Relaxed surfaces of SrIrO4 (C2/c)

Miller indices refer to the conventional cell with roughly a = 5.4 Å, b = 13.2 Å, c = 5.2 Å, beta = 90.5°. A slab's termination, or an adsorbate's site, needn't be the most stable one. Unless it was free, the lattice is the bulk crystal's, which may come from another functional.

A (111) slab with H2O added as an adsorbate (H2Ir6O25Sr6), relaxed in r2SCAN with the first 12 atoms held:
39
Lattice="7.0921 0 0 2.1381 7.2267 0 0 0 24.6118" pbc="T T F"
O 5.814 3.119 6.612
O 8.206 5.214 6.64
O 5.522 5.906 6.562
Ir 6.749 4.487 7.298
O 2.421 1.2 7.38
Sr 7.001 1.07 7.691
Sr 3.107 3.704 7.93
Ir 5.059 6.844 8.157
O 3.319 6.2 8.335
O 7.858 3.272 8.358
O 4.78 0.286 8.477
O 5.866 5.041 8.833
O 2.921 0.095 10.044
O 3.929 2.541 9.996
O 6.468 1.478 10.192
Ir 4.753 0.74 10.374
Sr 7.22 3.933 10.712
O 7.56 6.406 11.047
O 2.69 4.646 11.072
Sr 3.017 7.115 11.405
Ir 3.363 3.096 11.767
O 1.657 2.352 11.917
O 4.222 1.309 12.149
O 5.193 3.766 12.139
O 4.345 6.032 13.323
O 3.292 3.553 13.659
O 0.262 0.599 13.753
O 6.858 4.923 13.91
Ir 5.126 4.244 14.025
Sr 5.019 0.195 14.268
Sr 1.063 2.825 14.497
O 5.617 2.667 14.815
Ir 3.54 6.697 14.853
O 2.407 0.772 15.508
O 4.567 5.153 15.618
O 2.01 6.124 15.597
H 2.11 4.662 16.462
O 1.982 3.707 16.689
H 2.838 3.412 17.014

A (111) slab with H2O added as an adsorbate (H2Ir6O25Sr6), relaxed in r2SCAN with the first 12 atoms held:
39
Lattice="7.0921 0 0 2.1381 7.2267 0 0 0 24.6118" pbc="T T F"
O 5.814 3.119 6.612
O 8.206 5.214 6.64
O 5.522 5.906 6.562
Ir 6.749 4.487 7.298
O 2.421 1.2 7.38
Sr 7.001 1.07 7.691
Sr 3.107 3.704 7.93
Ir 5.059 6.844 8.157
O 3.319 6.2 8.335
O 7.858 3.272 8.358
O 4.78 0.286 8.477
O 5.866 5.041 8.833
O 2.927 0.086 10.044
O 3.927 2.531 9.975
O 6.465 1.48 10.183
Ir 4.754 0.739 10.376
Sr 7.221 3.948 10.71
O 2.673 4.634 10.972
O 7.562 6.428 11.125
Sr 3.01 7.107 11.391
Ir 3.347 3.105 11.733
O 1.649 2.353 11.897
O 4.212 1.329 12.139
O 5.172 3.789 12.106
O 4.326 6.042 13.321
O 3.27 3.573 13.619
O 0.271 0.609 13.748
O 6.839 4.92 13.9
Ir 5.106 4.242 13.996
Sr 5.024 0.181 14.228
Sr 1.052 2.833 14.489
O 5.604 2.654 14.765
Ir 3.533 6.706 14.858
O 2.386 0.774 15.536
O 4.528 5.131 15.591
O 1.992 6.132 15.589
H 2.101 4.676 16.44
O 1.996 3.718 16.668
H 2.875 3.438 16.942

A (111) slab with NH3 added as an adsorbate (H3Ir6NO24Sr6), relaxed in r2SCAN with the first 12 atoms held:
40
Lattice="7.0921 0 0 2.1381 7.2267 0 0 0 24.6118" pbc="T T F"
O 5.814 3.119 6.612
O 8.206 5.214 6.64
O 5.522 5.906 6.562
Ir 6.749 4.487 7.298
O 2.421 1.2 7.38
Sr 7.001 1.07 7.691
Sr 3.107 3.704 7.93
Ir 5.059 6.844 8.157
O 3.319 6.2 8.335
O 7.858 3.272 8.358
O 4.78 0.286 8.477
O 5.866 5.041 8.833
O 2.926 0.087 10.043
O 3.924 2.535 9.979
O 6.463 1.483 10.182
Ir 4.752 0.741 10.375
Sr 7.222 3.95 10.714
O 2.678 4.638 10.991
O 7.563 6.43 11.124
Sr 3.01 7.114 11.392
Ir 3.351 3.104 11.742
O 1.65 2.355 11.898
O 4.207 1.323 12.139
O 5.177 3.773 12.119
O 4.309 6.015 13.313
O 3.281 3.554 13.637
O 0.271 0.622 13.744
O 6.844 4.919 13.896
Ir 5.115 4.235 14.008
Sr 5.021 0.185 14.206
Sr 1.062 2.831 14.489
O 5.618 2.655 14.798
Ir 3.511 6.681 14.845
O 2.404 0.745 15.492
O 4.561 5.138 15.604
O 1.99 6.106 15.575
H 2.143 4.519 16.775
N 2.023 3.512 16.894
H 2.957 3.124 16.972
H 1.562 3.352 17.78
